Relaxed crystal structures

Hg3CdTe4 (P-43m), relaxed in HSEsol:
{"group": "P-43m", "cell": {"a": 6.477}, "sites": [["Hg", "3c", 0, 0.5, 0.5], ["Cd", "1a", 0, 0, 0], ["Te", "4e", 0.25, 0.25, 0.25]]}

K4CdO3 (Cc), relaxed in r2SCAN+rVV10:
{"group": "Cc", "cell": {"a": 12.005, "b": 6.714, "c": 9.133, "beta": 112.02}, "sites": [["K", "4a", 0, 0.1575, 0], ["K", "4a", 0.0999, 0.3267, 0.6772], ["K", "4a", 0.1969, 0.2173, 0.3911], ["K", "4a", 0.2739, 0.3427, 0.0678], ["Cd", "4a", 0.3752, 0.1345, 0.7905], ["O", "4a", 0.0438, 0.5005, 0.3979], ["O", "4a", 0.2092, 0.0047, 0.1477], ["O", "4a", 0.333, 0.438, 0.8201]]}

Hg3CdS4 (I-42m), relaxed in r2SCAN+rVV10:
{"group": "I-42m", "cell": {"a": 5.883, "c": 11.767}, "sites": [["Hg", "2a", 0, 0, 0], ["Hg", "4d", 0, 0.5, 0.25], ["Cd", "2b", 0, 0, 0.5], ["S", "8i", 0.2484, 0.2484, 0.3758]]}

Hg3CdSe4 (Pmn21), relaxed in r2SCAN+rVV10:
{"group": "Pmn2_1", "cell": {"a": 8.668, "b": 7.508, "c": 7.099}, "sites": [["Hg", "2a", 0, 0.1659, 0], ["Hg", "4b", 0.2498, 0.333, 0.4986], ["Cd", "2a", 0, 0.8332, 0.5004], ["Se", "2a", 0, 0.1648, 0.6243], ["Se", "2a", 0, 0.8325, 0.1273], ["Se", "4b", 0.249, 0.6671, 0.6234]]}

Hg3CdSe4 (Pmn21), relaxed in r2SCAN:
{"group": "Pmn2_1", "cell": {"a": 8.724, "b": 7.558, "c": 7.137}, "sites": [["Hg", "2a", 0, 0.167, 0], ["Hg", "4b", 0.2496, 0.3331, 0.4999], ["Cd", "2a", 0, 0.8325, 0.4999], ["Se", "2a", 0, 0.164, 0.624], ["Se", "2a", 0, 0.8331, 0.1266], ["Se", "4b", 0.2489, 0.6671, 0.6239]]}
